Relaxed point defects in BiNbO4 (P2/c)

Each is one defect in a periodic cell, named by the atoms that it adds and removes. Nearby atoms may have rearranged, and its site needn't be the most stable one. Unless it was free, the lattice is the bulk crystal's, which may come from another functional.

Zr in place of one Nb atom (Bi12Nb11O48Zr, charge +1), loosely relaxed in r2SCAN:
72
Lattice="5.835 -5.638 -5.3402 5.835 5.638 -5.3402 4.1043 0 10.7015" pbc="T T T"
O 9.999 0.469 -8.522
Nb 8.663 -1.724 -6.711
Bi 11.185 1.245 -6.671
O 9.882 -0.434 -5.9
O 7.431 -2.467 -5.45
O 9.633 2.473 -5.37
O 7.302 3.256 -5.295
O 7.108 0.523 -4.751
O 12.322 0.501 -4.735
O 6.739 -4.913 -4.502
Bi 5.705 -1.326 -4.073
Bi 11.017 -1.249 -4.06
Nb 8.343 1.75 -4.005
Bi 5.61 4.305 -3.993
O 6.656 -3.869 -3.439
O 4.312 0.455 -3.248
O 9.528 0.52 -3.208
O 8.985 -2.614 -2.668
O 4.148 3.12 -2.671
O 9.373 3.227 -2.68
O 4.1 -2.372 -2.61
O 7.058 2.39 -2.605
O 6.784 -0.694 -2.114
O 12.095 -0.492 -2.083
O 6.766 5.052 -2.056
Bi 5.473 1.281 -1.415
Nb 2.761 -1.692 -1.293
Bi 10.679 1.325 -1.311
Nb 8.068 3.911 -1.306
Nb 8.132 -1.686 -1.235
O 14.506 -0.491 -0.55
O 9.333 -0.434 -0.536
O 3.62 -0.254 -0.329
O 6.762 -2.568 -0.116
O 4.06 2.582 -0.076
O 9.074 2.435 -0.002
O 9.141 -3.081 0.121
O 12.031 -2.415 0.057
O 6.785 3.266 0.091
O 6.607 0.487 0.525
O 11.779 0.543 0.59
Zr 2.792 1.605 1.121
Nb 7.731 -3.85 1.316
Bi 5.101 -1.265 1.414
Bi 10.442 -1.294 1.381
Nb 7.752 1.747 1.354
Nb 12.977 1.776 1.384
O 8.947 -5.122 2.089
O 8.974 0.513 2.138
O 3.885 0.402 2.233
O 11.709 -3.152 2.646
O 6.438 -3.112 2.622
O 6.43 2.424 2.694
O 11.675 2.51 2.686
O 8.783 3.197 2.699
O 8.806 -2.504 2.755
O 6.236 -0.497 3.272
O 11.544 -0.465 3.263
Bi 10.005 -4.281 3.926
Nb 7.455 -1.754 4.04
Bi 10.084 1.298 4.011
Nb 7.456 3.905 4.017
Bi 4.869 1.245 4.058
O 3.405 -0.469 4.823
O 8.686 -0.499 4.772
O 6.125 -2.447 5.331
O 8.476 -3.158 5.397
O 8.51 2.43 5.367
O 5.994 0.474 5.946
Bi 4.52 -1.296 6.741
Nb 7.196 1.731 6.685
O 5.589 -0.482 8.655

Zr in place of one Nb atom (Bi24Nb23O96Zr, charge -1), relaxed in r2SCAN:
144
Lattice="-6.4119 0 10.6874 -4.6812 11.2761 -5.3543 -4.6812 -11.2761 -5.3543" pbc="T T T"
O -8.181 -3.182 -8.027
O -8.243 2.519 -7.997
O -8.348 -0.473 -7.481
Nb -7.161 -1.744 -6.697
Bi -9.787 1.311 -6.708
Nb -7.178 3.881 -6.688
O -5.945 -6.143 -5.929
O -11.211 -0.504 -5.932
O -5.95 -0.503 -5.914
O -5.946 5.135 -5.925
O -6.141 -8.822 -5.358
O -6.138 -3.189 -5.364
O -8.477 -2.427 -5.365
O -6.154 8.078 -5.377
O -6.153 2.458 -5.347
O -8.489 3.206 -5.337
O -8.671 -5.117 -4.788
O -8.67 0.519 -4.785
Bi -4.803 -6.926 -3.996
Nb -7.447 -3.873 -4.024
Bi -10.082 -1.267 -4.023
Bi -4.819 -1.269 -4.017
Nb -7.457 1.765 -4.013
Bi -10.082 4.379 -4.023
Bi -4.821 4.361 -4.021
Nb -7.451 7.407 -4.017
Bi -4.797 10.043 -4.049
O -6.242 -10.749 -3.251
O -6.237 -5.123 -3.252
O -11.496 0.52 -3.262
O -6.236 0.516 -3.251
O -6.234 6.152 -3.255
O -6.433 -8.069 -2.689
O -8.771 -3.183 -2.694
O -3.515 -3.184 -2.683
O -11.687 -2.429 -2.68
O -6.426 -2.445 -2.686
O -3.513 2.446 -2.669
O -8.77 2.464 -2.676
O -11.676 3.204 -2.711
O -6.424 3.197 -2.676
O -6.437 8.811 -2.665
O -8.964 -6.131 -2.114
O -3.697 -6.113 -2.097
O -8.956 -0.505 -2.12
O -3.714 -0.506 -2.098
O -8.96 5.141 -2.111
O -3.704 5.138 -2.105
Nb -13.003 -1.744 -1.35
Bi -5.113 6.936 -1.352
Nb -7.747 -7.38 -1.349
Bi -10.375 -4.34 -1.348
Bi -5.111 -4.346 -1.344
Nb -7.744 -1.753 -1.348
Nb -2.49 -1.758 -1.343
Bi -10.382 1.31 -1.346
Bi -5.115 1.286 -1.344
Nb -7.738 3.896 -1.345
Nb -2.481 3.892 -1.341
Nb -7.739 9.522 -1.346
O -6.526 -6.134 -0.587
O -11.819 -0.471 -0.569
O -6.528 -0.5 -0.581
O -1.286 -0.501 -0.583
O -6.522 5.145 -0.584
O -11.789 5.164 -0.601
O -11.925 2.516 -0.055
O -6.718 -8.814 -0.022
O -9.06 -8.076 -0.017
O -11.986 -3.184 -0.024
O -6.7 -3.18 -0.003
O -9.046 -2.461 -0.027
O -3.801 -2.436 0.001
O -6.714 2.462 -0.011
O -9.051 3.21 -0.004
O -3.802 3.203 -0.002
O -6.715 8.091 -0.003
O -9.056 8.833 -0.007
O -14.611 0.46 0.522
O -9.25 -5.124 0.56
O -3.991 -5.117 0.576
O -9.242 0.525 0.557
O -3.993 0.52 0.571
O -9.247 6.152 0.559
Nb -8.03 -9.511 1.316
Bi -10.662 -6.914 1.33
Nb -13.29 -3.875 1.319
Nb -8.036 -3.868 1.319
Bi -5.4 -1.275 1.332
Zr -13.289 1.753 1.318
Nb -8.027 1.769 1.326
Nb -2.779 1.77 1.333
Bi -10.679 4.35 1.304
Bi -5.401 4.373 1.331
Nb -8.04 7.403 1.328
Bi -10.685 -1.234 1.357
O -12.068 -5.123 2.081
O -6.811 -5.116 2.084
O -11.969 0.46 2.118
O -6.81 0.52 2.09
O -12.077 6.146 2.085
O -6.813 6.16 2.095
O -9.334 -8.816 2.649
O -9.332 -3.195 2.678
O -4.105 -3.178 2.659
O -12.251 -2.445 2.66
O -7 -2.438 2.661
O -9.347 2.455 2.66
O -4.093 2.465 2.667
O -12.245 3.181 2.702
O -7.001 3.2 2.664
O -9.348 8.09 2.666
O -9.541 -6.142 3.229
O -9.52 -0.503 3.242
O -4.276 -0.501 3.238
O -9.542 5.131 3.233
O -9.537 10.771 3.22
Bi -10.94 -9.989 4.027
Nb -8.305 -7.396 3.994
Bi -10.943 -4.366 3.993
Bi -5.695 -4.346 3.998
Nb -8.311 -1.758 4.003
Bi -10.96 1.288 3.963
Bi -5.693 1.285 4
Nb -8.322 3.892 4.002
Bi -10.956 6.91 3.995
O -7.091 -0.505 4.756
O -7.101 5.139 4.762
O -9.65 -8.093 5.292
O -7.29 -3.186 5.339
O -9.632 -2.444 5.34
O -7.293 2.442 5.325
O -9.642 8.833 5.336
O -9.622 3.216 5.353
O -9.818 -5.132 5.908
O -9.822 0.505 5.926
O -4.567 0.514 5.911
O -9.827 6.152 5.913
Nb -8.608 -3.876 6.672
Bi -5.981 -1.269 6.68
Nb -8.608 1.756 6.673
O -7.392 0.507 7.422
O -7.581 -2.446 8.01
O -7.593 3.214 7.997
